Relaxed crystal structures

Rb2Ba5Hf2O8 (I4mm), relaxed in r2SCAN+rVV10:
{"group": "I4mm", "cell": {"a": 4.169, "c": 49.431}, "sites": [["Hf", "2a", 0, 0, 0], ["Hf", "2a", 0, 0, 0.636], ["O", "4b", 0, 0.5, 0.0006], ["O", "4b", 0, 0.5, 0.1363], ["O", "2a", 0, 0, 0.0433], ["O", "2a", 0, 0, 0.9586], ["O", "2a", 0, 0, 0.5939], ["O", "2a", 0, 0, 0.6789], ["Ba", "2a", 0, 0, 0.5402], ["Ba", "2a", 0, 0, 0.4603], ["Ba", "2a", 0, 0, 0.0955], ["Ba", "2a", 0, 0, 0.175], ["Ba", "2a", 0, 0, 0.7319], ["Rb", "2a", 0, 0, 0.3117], ["Rb", "2a", 0, 0, 0.8954]]}

Cs2Ba17Ti2O20 (P4mm), relaxed in r2SCAN+rVV10:
{"group": "P4mm", "cell": {"a": 5.543, "c": 33.326}, "sites": [["Ti", "2c", 0.5, 0, -0.0016], ["O", "4d", 0.2492, 0.2492, -0.0011], ["O", "2c", 0.5, 0, 0.0598], ["Ba", "1a", 0, 0, 0.0567], ["Ba", "1b", 0.5, 0.5, 0.0567], ["Ba", "2c", 0.5, 0, 0.1395], ["O", "1a", 0, 0, 0.1459], ["O", "1b", 0.5, 0.5, 0.1392], ["O", "2c", 0.5, 0, 0.227], ["Ba", "1a", 0, 0, 0.2227], ["Ba", "1b", 0.5, 0.5, 0.2218], ["Ba", "2c", 0.5, 0, 0.3059], ["O", "1a", 0, 0, 0.3214], ["O", "1b", 0.5, 0.5, 0.2968], ["Ba", "1a", 0, 0, 0.3946], ["Cs", "1b", 0.5, 0.5, 0.4883], ["Cs", "1a", 0, 0, 0.5941], ["O", "1a", 0, 0, 0.6921], ["O", "1b", 0.5, 0.5, 0.6993], ["Ba", "2c", 0.5, 0, 0.6923], ["O", "2c", 0.5, 0, 0.7721], ["Ba", "1a", 0, 0, 0.7731], ["Ba", "1b", 0.5, 0.5, 0.7749], ["Ba", "2c", 0.5, 0, 0.8565], ["O", "1a", 0, 0, 0.8556], ["O", "1b", 0.5, 0.5, 0.8584], ["O", "2c", 0.5, 0, 0.9387], ["Ba", "1a", 0, 0, 0.9399], ["Ba", "1b", 0.5, 0.5, 0.9402]]}

Cs2Ba25Ti2O28 (P4mm), relaxed in r2SCAN+rVV10:
{"group": "P4mm", "cell": {"a": 5.534, "c": 44.425}, "sites": [["Ti", "2c", 0.5, 0, -0.0001], ["O", "4d", 0.2497, 0.2497, 0.0002], ["O", "2c", 0.5, 0, 0.0457], ["Ba", "1a", 0, 0, 0.0438], ["Ba", "1b", 0.5, 0.5, 0.0438], ["Ba", "2c", 0.5, 0, 0.106], ["O", "1a", 0, 0, 0.1091], ["O", "1b", 0.5, 0.5, 0.1073], ["O", "2c", 0.5, 0, 0.17], ["Ba", "1a", 0, 0, 0.1682], ["Ba", "1b", 0.5, 0.5, 0.1679], ["Ba", "2c", 0.5, 0, 0.2301], ["O", "1a", 0, 0, 0.2347], ["O", "1b", 0.5, 0.5, 0.2288], ["O", "2c", 0.5, 0, 0.296], ["Ba", "1a", 0, 0, 0.2924], ["Ba", "1b", 0.5, 0.5, 0.2917], ["Ba", "2c", 0.5, 0, 0.3549], ["O", "1a", 0, 0, 0.3668], ["O", "1b", 0.5, 0.5, 0.3479], ["Ba", "1a", 0, 0, 0.4218], ["Cs", "1b", 0.5, 0.5, 0.4924], ["Cs", "1a", 0, 0, 0.5728], ["O", "1a", 0, 0, 0.6457], ["O", "1b", 0.5, 0.5, 0.6513], ["Ba", "2c", 0.5, 0, 0.646], ["O", "2c", 0.5, 0, 0.7055], ["Ba", "1a", 0, 0, 0.7067], ["Ba", "1b", 0.5, 0.5, 0.7081], ["Ba", "2c", 0.5, 0, 0.7695], ["O", "1a", 0, 0, 0.7689], ["O", "1b", 0.5, 0.5, 0.7713], ["O", "2c", 0.5, 0, 0.8312], ["Ba", "1a", 0, 0, 0.8313], ["Ba", "1b", 0.5, 0.5, 0.8317], ["Ba", "2c", 0.5, 0, 0.8933], ["O", "1a", 0, 0, 0.8925], ["O", "1b", 0.5, 0.5, 0.8933], ["O", "2c", 0.5, 0, 0.955], ["Ba", "1a", 0, 0, 0.9559], ["Ba", "1b", 0.5, 0.5, 0.956]]}

Cs2Ba14Ti2O17 (P4/nmm), relaxed in r2SCAN+rVV10:
{"group": "P4/nmm", "origin": 2, "cell": {"a": 5.563, "c": 58.708}, "sites": [["O", "2a", 0.75, 0.25, 0], ["Ba", "2c", 0.25, 0.25, 0], ["Ba", "4f", 0.75, 0.25, 0.0466], ["O", "2c", 0.25, 0.25, 0.0463], ["O", "2c", 0.25, 0.25, 0.9536], ["O", "4f", 0.75, 0.25, 0.0932], ["Ba", "2c", 0.25, 0.25, 0.0939], ["Ba", "2c", 0.25, 0.25, 0.9061], ["Ti", "4f", 0.75, 0.25, 0.127], ["O", "8j", 0.0006, 0.0006, 0.1272], ["O", "4f", 0.75, 0.25, 0.1617], ["Ba", "2c", 0.25, 0.25, 0.1599], ["Ba", "2c", 0.25, 0.25, 0.8401], ["Ba", "4f", 0.75, 0.25, 0.2069], ["O", "2c", 0.25, 0.25, 0.2104], ["O", "2c", 0.25, 0.25, 0.7933], ["O", "4f", 0.75, 0.25, 0.2563], ["Ba", "2c", 0.25, 0.25, 0.254], ["Ba", "2c", 0.25, 0.25, 0.7466], ["Ba", "4f", 0.75, 0.25, 0.301], ["O", "2c", 0.25, 0.25, 0.3097], ["O", "2c", 0.25, 0.25, 0.704], ["Ba", "2c", 0.25, 0.25, 0.3514], ["Cs", "2c", 0.25, 0.25, 0.5961], ["Cs", "2c", 0.25, 0.25, 0.4666]]}

Cs2Ba25Ti2O28 (I4mm), relaxed in r2SCAN+rVV10:
{"group": "I4mm", "cell": {"a": 3.939, "c": 160.222}, "sites": [["O", "2a", 0, 0, 0.0003], ["Ba", "2a", 0, 0, 0.5004], ["O", "2a", 0, 0, 0.5164], ["Ba", "2a", 0, 0, 0.0172], ["O", "2a", 0, 0, 0.0341], ["Ba", "2a", 0, 0, 0.5343], ["O", "2a", 0, 0, 0.551], ["Ba", "2a", 0, 0, 0.0514], ["O", "2a", 0, 0, 0.0682], ["Ba", "2a", 0, 0, 0.5685], ["O", "2a", 0, 0, 0.5854], ["Ba", "2a", 0, 0, 0.0856], ["O", "2a", 0, 0, 0.1023], ["Ba", "2a", 0, 0, 0.6027], ["O", "2a", 0, 0, 0.6195], ["Ba", "2a", 0, 0, 0.1199], ["Ti", "2a", 0, 0, 0.6321], ["O", "4b", 0, 0.5, 0.132], ["O", "2a", 0, 0, 0.6445], ["Ba", "2a", 0, 0, 0.1442], ["O", "2a", 0, 0, 0.1616], ["Ba", "2a", 0, 0, 0.6615], ["O", "2a", 0, 0, 0.6785], ["Ba", "2a", 0, 0, 0.1786], ["O", "2a", 0, 0, 0.1957], ["Ba", "2a", 0, 0, 0.6957], ["O", "2a", 0, 0, 0.7127], ["Ba", "2a", 0, 0, 0.2128], ["O", "2a", 0, 0, 0.23], ["Ba", "2a", 0, 0, 0.7299], ["O", "2a", 0, 0, 0.7468], ["Ba", "2a", 0, 0, 0.247], ["O", "2a", 0, 0, 0.264], ["Ba", "2a", 0, 0, 0.7643], ["Ti", "2a", 0, 0, 0.2764], ["O", "4b", 0, 0.5, 0.2765], ["O", "2a", 0, 0, 0.289], ["Ba", "2a", 0, 0, 0.7886], ["O", "2a", 0, 0, 0.8062], ["Ba", "2a", 0, 0, 0.3058], ["O", "2a", 0, 0, 0.3231], ["Ba", "2a", 0, 0, 0.8229], ["O", "2a", 0, 0, 0.8404], ["Ba", "2a", 0, 0, 0.34], ["O", "2a", 0, 0, 0.3575], ["Ba", "2a", 0, 0, 0.857], ["O", "2a", 0, 0, 0.8747], ["Ba", "2a", 0, 0, 0.3741], ["O", "2a", 0, 0, 0.3918], ["Ba", "2a", 0, 0, 0.891], ["O", "2a", 0, 0, 0.9096], ["Ba", "2a", 0, 0, 0.4079], ["Ba", "2a", 0, 0, 0.9256], ["Cs", "2a", 0, 0, 0.4518], ["Cs", "2a", 0, 0, 0.9804]]}

Cs2Ba25Ti2O28 (P4mm), relaxed in r2SCAN+rVV10:
{"group": "P4mm", "cell": {"a": 5.533, "c": 44.379}, "sites": [["Ti", "1a", 0, 0, 0.0004], ["Ti", "1b", 0.5, 0.5, 0.0001], ["O", "4d", 0.2492, 0.2492, 0.0005], ["O", "1a", 0, 0, 0.0459], ["O", "1b", 0.5, 0.5, 0.0465], ["Ba", "2c", 0.5, 0, 0.0449], ["Ba", "1a", 0, 0, 0.1072], ["Ba", "1b", 0.5, 0.5, 0.1072], ["O", "2c", 0.5, 0, 0.1087], ["O", "1a", 0, 0, 0.1699], ["O", "1b", 0.5, 0.5, 0.17], ["Ba", "2c", 0.5, 0, 0.1692], ["Ba", "1a", 0, 0, 0.2313], ["Ba", "1b", 0.5, 0.5, 0.2313], ["O", "2c", 0.5, 0, 0.2324], ["O", "1a", 0, 0, 0.2947], ["O", "1b", 0.5, 0.5, 0.294], ["Ba", "2c", 0.5, 0, 0.2933], ["Ba", "1a", 0, 0, 0.3553], ["Ba", "1b", 0.5, 0.5, 0.3553], ["O", "2c", 0.5, 0, 0.3567], ["O", "1a", 0, 0, 0.4197], ["O", "1b", 0.5, 0.5, 0.4176], ["Ba", "2c", 0.5, 0, 0.4173], ["Ba", "1a", 0, 0, 0.4794], ["Ba", "1b", 0.5, 0.5, 0.4792], ["O", "2c", 0.5, 0, 0.4815], ["O", "1a", 0, 0, 0.5459], ["O", "1b", 0.5, 0.5, 0.54], ["Ba", "2c", 0.5, 0, 0.5414], ["Ba", "1a", 0, 0, 0.6038], ["Ba", "1b", 0.5, 0.5, 0.6032], ["O", "2c", 0.5, 0, 0.6075], ["O", "1a", 0, 0, 0.6785], ["O", "1b", 0.5, 0.5, 0.6595], ["Ba", "2c", 0.5, 0, 0.6664], ["Ba", "1a", 0, 0, 0.7336], ["Cs", "1b", 0.5, 0.5, 0.8039], ["Cs", "1a", 0, 0, 0.8826], ["O", "1a", 0, 0, 0.9551], ["O", "1b", 0.5, 0.5, 0.9572], ["Ba", "2c", 0.5, 0, 0.9564]]}
